Relaxed crystal structures

GeO2 (P3121), relaxed in B3LYP:
{"group": "P3_121", "cell": {"a": 5.129, "c": 5.748}, "sites": [["Ge", "3a", 0.4586, 0, "1/3"], ["O", "6c", 0.1119, 0.7087, 0.4312]]}

GeO2 (P42/mnm), relaxed in B3LYP:
{"group": "P4_2/mnm", "cell": {"a": 4.453, "c": 2.884}, "sites": [["Ge", "2a", 0, 0, 0], ["O", "4f", 0.307, 0.307, 0]]}

GeO2 (I4/m), relaxed in B3LYP:
{"group": "I4/m", "cell": {"a": 9.849, "c": 2.886}, "sites": [["Ge", "8h", 0.3511, 0.1689, 0], ["O", "8h", 0.1552, 0.2072, 0], ["O", "8h", 0.5423, 0.1616, 0]]}

GeO2 (C2/c), relaxed in B3LYP:
{"group": "C2/c", "cell": {"a": 7.558, "b": 13.249, "c": 7.669, "beta": 120.97}, "sites": [["Ge", "8f", 0.1391, 0.1104, 0.0706], ["Ge", "8f", 0.5113, 0.1592, 0.5461], ["O", "4a", 0, 0, 0], ["O", "4e", 0.5, 0.1083, 0.75], ["O", "8f", 0.2438, 0.1351, 0.9176], ["O", "8f", 0.3268, 0.0971, 0.3276], ["O", "8f", 0.0318, 0.2099, 0.4691]]}

GeO2 (Pn-3m), relaxed in B3LYP:
{"group": "Pn-3m", "origin": 1, "cell": {"a": 4.037}, "sites": [["Ge", "2a", 0, 0, 0], ["O", "4b", 0.25, 0.25, 0.25]]}

GeO2 (C2/m), relaxed in B3LYP:
{"group": "C2/m", "cell": {"a": 13.914, "b": 2.888, "c": 9.467, "beta": 90.86}, "sites": [["Ge", "2a", 0, 0, 0], ["Ge", "4i", 0.4881, 0, 0.2662], ["Ge", "4i", 0.8414, 0, 0.5144], ["O", "4i", 0.5639, 0, 0.0947], ["O", "4i", 0.9259, 0, 0.1709], ["O", "4i", 0.3974, 0, 0.4122], ["O", "4i", 0.0578, 0, 0.3502], ["O", "4i", 0.7228, 0, 0.3988]]}
